Relaxed structures: P4mm PbTiO3(210) on I-4 Cu2ZnGeTe4(001)

2 cells of PbTiO3(210) on 2 of Cu2ZnGeTe4(001), with [1-20] along [110]; the film is strained by +2.5% and −2.7% in the plane and +0.4% along its normal. The learned potential PET-MAD placed the film on the substrate, for up to three pairs of terminations. DFT then relaxed up to 6 Å on each side of the interface, with the rest of the substrate held and the rest of the film rigid, and the same atoms of each slab alone.

The interface (16 Cu, 8 Ge, 66 O, 22 Pb, 32 Te, 22 Ti and 8 Zn atoms), relaxed in r2SCAN+rVV10:
174
Lattice="5.9938 5.9938 0 -5.9938 5.9938 0 0 0 56" pbc="T T F"
Ge 1.368 9.97 7.016
Te 1.425 7.291 7.126
Te 1.09 2.091 7.341
Te -1.348 10.322 7.325
Te -1.075 3.926 7.352
Cu 3.636 6.529 8.137
Zn 0.06 0.183 8.829
Cu 2.967 3.017 8.836
Zn -0.08 5.886 8.846
Cu 2.914 8.94 8.759
Te -1.522 7.536 10.295
Te 1.458 10.464 10.303
Te -1.576 1.617 10.425
Te 1.525 4.445 10.39
Cu 0 2.997 11.867
Ge -2.997 5.994 11.867
Ge 2.997 5.994 11.867
Cu 0 8.991 11.867
Te 1.432 1.493 13.374
Te -1.432 4.501 13.374
Te 1.432 7.486 13.374
Te -1.432 10.495 13.374
Cu 0 0 14.849
Zn -2.997 2.997 14.849
Zn 2.997 2.997 14.849
Cu 0 5.994 14.849
Te -4.501 4.562 16.324
Te 1.493 4.562 16.324
Te -1.493 7.426 16.324
Te 4.501 7.426 16.324
Ge 0 2.997 17.832
Cu -2.997 5.994 17.832
Cu 2.997 5.994 17.832
Ge 0 8.991 17.832
Te -1.565 4.489 19.339
Te 4.429 4.489 19.339
Te -4.429 7.498 19.339
Te 1.565 7.498 19.339
Zn 0 0 20.814
Cu -2.997 2.997 20.814
Cu 2.997 2.997 20.814
Zn 0 5.994 20.814
Te -1.504 1.565 22.289
Te 1.504 4.429 22.289
Te -1.504 7.559 22.289
Te 1.504 10.423 22.289
Cu 0 2.997 23.797
Ge -2.997 5.994 23.797
Ge 2.997 5.994 23.797
Cu 0 8.991 23.797
Te 1.41 7.494 25.205
Te 1.445 1.502 25.326
Te -1.454 4.47 25.317
Te -1.41 10.487 25.336
Cu 0.046 6.017 26.687
Zn 2.916 8.908 26.783
Cu -5.876 5.932 26.85
Zn -2.914 8.854 26.905
Te 1.631 4.658 28.174
Te 4.471 7.379 28.24
Te -1.123 7.59 28.291
Te 1.326 10.266 28.339
Ge -0.682 3.788 29.102
Cu -2.398 5.489 29.226
O 4.425 4.622 30.496
O 1.582 7.554 30.584
Ti -0.447 9.303 30.639
O -0.211 3.14 30.721
O -3.314 6.165 30.724
Ti 2.677 6.205 30.694
Pb 0.12 0.832 31.398
Pb -3.097 3.657 31.579
O 1.728 4.953 31.592
O -1.308 8.005 31.576
O 0.598 9.832 32.13
O 3.677 6.76 32.169
Ti -2.746 6.934 32.271
Ti 0.26 3.995 32.375
O -0.987 5.244 32.411
O 1.961 2.18 32.466
O -0.616 2.493 33.236
Pb 3.461 4.246 33.199
Pb 0.425 7.281 33.162
O -3.603 5.447 33.261
O 5.654 5.835 33.999
Ti 3.941 7.533 34.044
O 2.654 8.764 33.953
O 1.15 4.295 34.112
O -1.837 7.285 34.119
Ti 0.901 10.579 34.061
Pb 1.137 1.966 34.936
Pb -1.882 4.989 34.944
O 2.97 6.073 34.873
O -0.042 9.104 34.869
O -1.26 1.901 35.804
O 3.212 3.391 35.802
O -4.257 4.898 35.804
Ti 1.513 5.174 35.802
O 0.216 6.388 35.802
Ti -1.484 8.171 35.802
O 0.558 3.689 36.669
Pb 4.72 5.588 36.673
O -2.439 6.686 36.669
Pb 1.723 8.585 36.673
O 0.815 0.994 37.551
Ti -0.884 2.776 37.551
O -2.182 3.99 37.551
O 2.336 5.497 37.552
Ti -3.881 5.773 37.551
O -0.66 8.494 37.552
Pb 2.322 3.19 38.421
Pb -0.675 6.187 38.421
O 4.154 7.285 38.417
O 1.157 10.282 38.417
O -0.061 3.099 39.3
O 4.411 4.59 39.299
O -3.058 6.096 39.3
Ti 2.712 6.372 39.299
O 1.414 7.587 39.299
Ti -0.285 9.369 39.299
Pb -0.075 0.793 40.17
Pb -3.072 3.79 40.17
O 1.757 4.888 40.166
O -1.24 7.885 40.166
O 2.014 2.192 41.047
Ti 0.315 3.975 41.047
O -0.983 5.189 41.047
O 3.535 6.696 41.049
Ti -2.682 6.972 41.047
O 0.538 9.693 41.049
O -0.641 2.49 41.914
Pb 3.521 4.389 41.918
O -3.638 5.487 41.914
Pb 0.524 7.386 41.918
O 1.138 4.298 42.797
O 5.61 5.788 42.796
O -1.859 7.295 42.797
Ti 3.911 7.571 42.796
O 2.613 8.785 42.796
Ti 0.914 10.568 42.796
Pb 1.123 1.992 43.666
Pb -1.874 4.989 43.666
O 2.956 6.087 43.662
O -0.041 9.084 43.662
O 3.24 3.425 44.486
Ti 1.465 5.163 44.528
O 0.243 6.422 44.486
Ti -1.532 8.16 44.528
O -1.28 1.876 44.572
O -4.276 4.873 44.572
O 0.546 3.702 45.333
Pb 4.735 5.566 45.272
O -2.451 6.699 45.333
Pb 1.738 8.563 45.272
O 2.343 5.539 46.241
O -0.654 8.536 46.241
O 0.809 1.004 46.417
Ti -0.763 2.853 46.369
O -2.188 4.001 46.417
Ti -3.76 5.85 46.369
O 4.242 7.435 47.451
O 1.245 10.432 47.451
Pb 2.302 3.386 47.781
Pb -0.695 6.383 47.781
Ti 2.664 6.41 47.83
Ti -0.333 9.406 47.83
O 4.59 4.883 47.943
O 1.593 7.88 47.943
O 0.035 3.185 47.981
O -2.962 6.182 47.981
Pb 0.055 0.687 48.593
Pb -2.942 3.684 48.593
O 2.053 5.255 49.008
O -0.944 8.252 49.008

The strained slab of P4mm PbTiO3(210) alone (66 O, 22 Pb and 22 Ti atoms), relaxed in r2SCAN+rVV10:
110
Lattice="5.9938 5.9938 0 -5.9938 5.9938 0 0 0 32" pbc="T T F"
O 2.252 7.459 6.518
O 4.413 4.749 6.74
O -0.41 3.12 7.225
O -3.277 5.915 7.167
Ti 2.933 6.042 7.242
Ti -0.499 9.399 7.224
Pb -2.777 3.631 7.721
Pb 0.21 0.984 7.839
O -1.303 7.962 7.77
O 1.692 4.943 7.944
Ti -2.705 6.76 8.589
O 0.503 9.816 8.61
Ti 0.232 3.992 8.678
O 2.016 2.087 8.808
O 3.692 6.681 8.767
O -1.037 5.253 8.852
O -0.568 2.49 9.74
O -3.584 5.45 9.745
Pb 3.418 4.188 9.822
Pb 0.457 7.266 9.757
O 1.209 4.3 10.543
O 5.707 5.801 10.528
O -1.749 7.313 10.546
Ti 3.973 7.552 10.531
O 2.674 8.754 10.456
Ti 0.977 10.573 10.546
Pb 1.141 1.945 11.362
Pb -1.856 4.969 11.378
O 3.025 6.045 11.381
O 0.031 9.059 11.358
O -1.211 1.883 12.278
O 3.262 3.373 12.276
O -4.208 4.88 12.278
Ti 1.562 5.156 12.276
O 0.265 6.37 12.276
Ti -1.434 8.153 12.276
O 0.607 3.671 13.143
Pb 4.769 5.57 13.147
O -2.39 6.668 13.143
Pb 1.772 8.567 13.147
O 0.864 0.976 14.024
Ti -0.835 2.758 14.024
O -2.133 3.972 14.024
O 2.385 5.479 14.026
Ti -3.832 5.755 14.024
O -0.611 8.476 14.026
Pb 2.371 3.172 14.895
Pb -0.626 6.169 14.895
O 4.203 7.268 14.891
O 1.206 10.264 14.891
O -0.012 3.082 15.774
O 4.46 4.572 15.773
O -3.009 6.078 15.774
Ti 2.761 6.354 15.773
O 1.464 7.569 15.773
Ti -0.236 9.351 15.773
Pb -0.026 0.775 16.643
Pb -3.023 3.772 16.643
O 1.806 4.87 16.639
O -1.191 7.867 16.639
O 2.063 2.174 17.521
Ti 0.364 3.957 17.521
O -0.934 5.171 17.521
O 3.584 6.678 17.523
Ti -2.633 6.954 17.521
O 0.587 9.675 17.523
O -0.592 2.473 18.388
Pb 3.57 4.371 18.392
O -3.588 5.469 18.388
Pb 0.573 7.368 18.392
O 1.187 4.28 19.271
O 5.659 5.771 19.27
O -1.81 7.277 19.271
Ti 3.96 7.553 19.269
O 2.662 8.767 19.27
Ti 0.963 10.55 19.269
Pb 1.173 1.974 20.14
Pb -1.824 4.971 20.14
O 3.005 6.069 20.136
O 0.008 9.066 20.136
O -1.23 1.858 21.046
O 3.289 3.407 20.96
O -4.227 4.855 21.046
Ti 1.514 5.145 21.002
O 0.292 6.404 20.96
Ti -1.483 8.142 21.002
Pb 4.784 5.548 21.746
Pb 1.787 8.545 21.746
O 0.595 3.684 21.807
O -2.402 6.681 21.807
O 2.392 5.521 22.715
O -0.605 8.518 22.715
Ti -0.714 2.835 22.843
Ti -3.711 5.832 22.843
O 0.858 0.987 22.891
O -2.139 3.983 22.891
O 4.291 7.418 23.925
O 1.294 10.415 23.925
Pb 2.351 3.368 24.255
Pb -0.646 6.365 24.255
Ti 2.713 6.392 24.303
Ti -0.284 9.389 24.303
O 4.639 4.865 24.417
O 1.642 7.862 24.417
O 0.084 3.167 24.455
O -2.913 6.164 24.455
Pb 0.104 0.669 25.066
Pb -2.893 3.666 25.066
O 2.102 5.237 25.482
O -0.895 8.234 25.482

The interface (16 Cu, 8 Ge, 66 O, 22 Pb, 32 Te, 22 Ti and 8 Zn atoms), relaxed in r2SCAN+rVV10:
174
Lattice="5.9938 5.9938 0 -5.9938 5.9938 0 0 0 56" pbc="T T F"
Ge 1.368 9.97 6.822
Te 1.425 7.291 6.932
Te 1.09 2.091 7.147
Te -1.348 10.322 7.131
Te -1.075 3.926 7.158
Cu 3.636 6.529 7.943
Zn 0.06 0.183 8.634
Cu 2.967 3.017 8.642
Cu 2.914 8.94 8.566
Zn -0.08 5.886 8.652
Te -1.522 7.536 10.101
Te 1.458 10.464 10.109
Te -1.576 1.617 10.231
Te 1.525 4.445 10.196
Cu 0 2.997 11.673
Ge -2.997 5.994 11.673
Ge 2.997 5.994 11.673
Cu 0 8.991 11.673
Te 1.432 1.493 13.18
Te -1.432 4.501 13.18
Te 1.432 7.486 13.18
Te -1.432 10.495 13.18
Cu 0 0 14.655
Zn -2.997 2.997 14.655
Zn 2.997 2.997 14.655
Cu 0 5.994 14.655
Te -4.501 4.562 16.13
Te 1.493 4.562 16.13
Te -1.493 7.426 16.13
Te 4.501 7.426 16.13
Ge 0 2.997 17.638
Cu -2.997 5.994 17.638
Cu 2.997 5.994 17.638
Ge 0 8.991 17.638
Te -1.565 4.489 19.145
Te 4.429 4.489 19.145
Te -4.429 7.498 19.145
Te 1.565 7.498 19.145
Zn 0 0 20.62
Cu -2.997 2.997 20.62
Cu 2.997 2.997 20.62
Zn 0 5.994 20.62
Te -1.504 1.565 22.095
Te 1.504 4.429 22.095
Te -1.504 7.559 22.095
Te 1.504 10.423 22.095
Cu 0 2.997 23.603
Ge -2.997 5.994 23.603
Ge 2.997 5.994 23.603
Cu 0 8.991 23.603
Te 1.457 1.537 25.106
Te -1.408 4.518 25.112
Te 1.396 7.481 25.125
Te -1.433 10.464 25.094
Cu -0.039 0.046 26.482
Zn -3.109 3.141 26.522
Zn -2.888 8.898 26.65
Cu 0.002 5.982 26.664
Te 4.414 7.471 27.923
Te 1.339 10.57 28.04
Te 1.634 4.596 28.074
Te -1.488 7.371 28.234
Ge 0.133 2.873 29.243
Cu -3.18 6.038 29.474
O 1.179 1.688 30.133
Pb 0.089 8.964 30.221
O -0.797 3.899 30.403
Pb 3.147 6.198 30.711
O -3.285 5.199 31.309
O -2.161 9.574 31.518
Ti -2.243 3.765 31.608
O 0.929 6.433 31.604
Ti 0.591 0.766 31.668
O -0.898 1.679 31.805
O 2.572 8.431 32.132
Pb -2.06 7.256 32.206
O -0.084 11.113 32.214
Pb 0.921 4.233 32.373
Ti -1.633 10.297 33.112
O -1.397 4.177 33.192
O 3.191 5.702 33.197
O -4.401 7.206 33.154
Ti 1.278 7.4 33.184
O -0.044 8.582 33.313
Pb -4.492 4.733 34.117
O 0.456 5.879 34.14
O -2.604 8.956 34.132
Pb -1.469 1.672 34.199
O -2.289 6.279 34.928
O 2.206 7.782 34.934
Ti 1.972 2.033 34.993
O 0.694 3.251 34.985
Ti -1.048 5.032 35
O -0.735 10.766 34.965
Pb 2.157 5.417 35.824
O -4.958 6.532 35.818
Pb -0.833 8.435 35.82
O -1.996 3.578 35.85
O -0.202 5.35 36.715
Ti 5.569 5.626 36.714
O 4.271 6.84 36.714
O -3.198 8.347 36.715
Ti 2.572 8.623 36.714
O 1.274 9.837 36.714
Pb -0.216 3.044 37.584
Pb -3.213 6.04 37.584
O 1.616 7.139 37.58
O -1.381 10.136 37.58
O -2.599 2.953 38.464
Ti 3.171 3.229 38.462
O 1.873 4.443 38.462
O -5.596 5.949 38.464
Ti 0.174 6.226 38.462
O -1.124 7.44 38.462
O -0.781 4.741 39.329
Pb 3.381 6.64 39.333
O -3.778 7.738 39.329
Pb 0.384 9.637 39.333
Ti 0.774 0.831 40.21
O -0.524 2.045 40.211
Ti -2.223 3.828 40.21
O -3.521 5.042 40.211
O 0.997 6.549 40.212
O -2 9.546 40.212
Pb 0.983 4.242 41.081
Pb -2.014 7.239 41.081
O 2.815 8.337 41.077
O -0.182 11.334 41.077
O -1.4 4.151 41.96
Ti 4.37 4.428 41.959
O 3.072 5.642 41.959
O -4.397 7.148 41.96
Ti 1.373 7.424 41.959
O 0.075 8.639 41.959
Pb -1.415 1.845 42.83
Pb -4.411 4.842 42.83
O 0.418 5.94 42.825
O -2.579 8.937 42.825
Ti 1.972 2.03 43.707
O 0.675 3.244 43.707
Ti -1.025 5.027 43.707
O -2.322 6.241 43.707
O 2.196 7.748 43.709
O -0.801 10.745 43.709
O -1.95 3.518 44.602
Pb 2.16 5.428 44.612
O -4.947 6.514 44.602
Pb -0.837 8.424 44.612
O -0.204 5.336 45.431
Ti 5.539 5.592 45.437
O -3.201 8.333 45.431
Ti 2.542 8.589 45.437
O 4.317 6.856 45.483
O 1.32 9.853 45.483
Pb -0.121 3.115 46.218
Pb -3.118 6.112 46.218
O 1.651 7.123 46.235
O -1.346 10.12 46.235
O 1.943 4.588 47.143
O -1.054 7.584 47.143
O -2.662 2.948 47.296
Ti 3.216 3.308 47.337
O -5.659 5.945 47.296
Ti 0.219 6.305 47.337
O -0.829 4.845 48.075
O -3.826 7.842 48.075
Pb 3.238 6.383 48.152
Pb 0.241 9.38 48.152
Ti 0.862 0.871 48.74
Ti -2.135 3.868 48.74
O 1.076 6.887 48.782
O -1.921 9.884 48.782
O -0.476 1.932 49.173
O -3.473 4.929 49.173

The strained slab of P4mm PbTiO3(210) alone (66 O, 22 Pb and 22 Ti atoms), relaxed in r2SCAN+rVV10:
110
Lattice="5.9938 5.9938 0 -5.9938 5.9938 0 0 0 32" pbc="T T F"
O -1.309 4.398 6.626
O -4.056 7.484 6.756
Pb 3.569 6.503 7.069
Pb 0.281 9.422 7.072
O 0.765 6.529 7.713
O -2.059 9.433 7.737
O -0.69 1.891 7.756
Pb 0.619 4.199 7.775
O -3.911 4.969 7.807
Ti 0.785 0.794 7.876
Ti -2.429 3.917 7.886
Pb -2.243 7.239 8.122
O 2.679 8.269 8.207
O -0.451 11.293 8.162
O 3.033 5.729 9.233
Ti 4.221 4.344 9.342
Ti 1.253 7.269 9.278
O 0.146 8.752 9.279
O -1.454 4.182 9.431
O -4.46 7.128 9.512
O -2.628 8.973 10.329
Pb -1.448 1.815 10.394
O 0.37 6.021 10.371
Pb -4.466 4.726 10.455
O 2.237 7.809 11.126
O -0.791 10.817 11.075
Ti 1.923 2.069 11.194
O 0.644 3.272 11.205
Ti -1.052 5.066 11.178
O -2.326 6.276 11.218
Pb 2.105 5.482 12.001
Pb -0.897 8.427 11.994
O -1.99 3.573 12.055
O -4.991 6.562 12.077
O -0.218 5.365 12.91
Ti 5.553 5.641 12.908
O 4.255 6.855 12.908
O -3.215 8.362 12.91
Ti 2.556 8.638 12.908
O 1.258 9.852 12.908
Pb -0.232 3.058 13.779
Pb -3.229 6.055 13.779
O 1.6 7.153 13.775
O -1.397 10.15 13.775
O -2.615 2.967 14.658
Ti 3.155 3.243 14.656
O 1.857 4.458 14.656
O -5.612 5.964 14.658
Ti 0.158 6.24 14.656
O -1.14 7.455 14.656
O -0.797 4.756 15.523
Pb 3.364 6.655 15.527
O -3.794 7.753 15.523
Pb 0.367 9.651 15.527
Ti 0.757 0.846 16.405
O -0.54 2.06 16.405
Ti -2.239 3.843 16.405
O -3.537 5.057 16.405
O 0.981 6.564 16.406
O -2.016 9.56 16.406
Pb 0.967 4.257 17.276
Pb -2.03 7.254 17.276
O 2.799 8.352 17.271
O -0.198 11.349 17.271
O -1.416 4.166 18.155
Ti 4.354 4.442 18.153
O 3.056 5.656 18.153
O -4.413 7.163 18.155
Ti 1.357 7.439 18.153
O 0.059 8.653 18.153
Pb -1.431 1.859 19.024
Pb -4.428 4.856 19.024
O 0.401 5.955 19.02
O -2.595 8.951 19.02
Ti 1.956 2.045 19.901
O 0.658 3.259 19.901
Ti -1.041 5.042 19.901
O -2.338 6.256 19.901
O 2.18 7.762 19.903
O -0.817 10.759 19.903
O -1.966 3.532 20.796
Pb 2.144 5.442 20.806
O -4.963 6.529 20.796
Pb -0.853 8.439 20.806
O -0.22 5.351 21.625
Ti 5.523 5.607 21.632
O -3.217 8.348 21.625
Ti 2.526 8.604 21.632
O 4.301 6.871 21.677
O 1.304 9.868 21.677
Pb -0.138 3.13 22.412
Pb -3.134 6.127 22.412
O 1.635 7.138 22.429
O -1.362 10.135 22.429
O 1.927 4.602 23.337
O -1.07 7.599 23.337
O -2.678 2.963 23.49
Ti 3.2 3.323 23.531
O -5.675 5.96 23.49
Ti 0.203 6.32 23.531
O -0.845 4.86 24.27
Pb 3.222 6.398 24.346
O -3.842 7.857 24.27
Pb 0.225 9.395 24.346
Ti 0.846 0.886 24.934
Ti -2.151 3.883 24.934
O 1.06 6.902 24.977
O -1.937 9.899 24.977
O -0.492 1.947 25.368
O -3.489 4.944 25.368
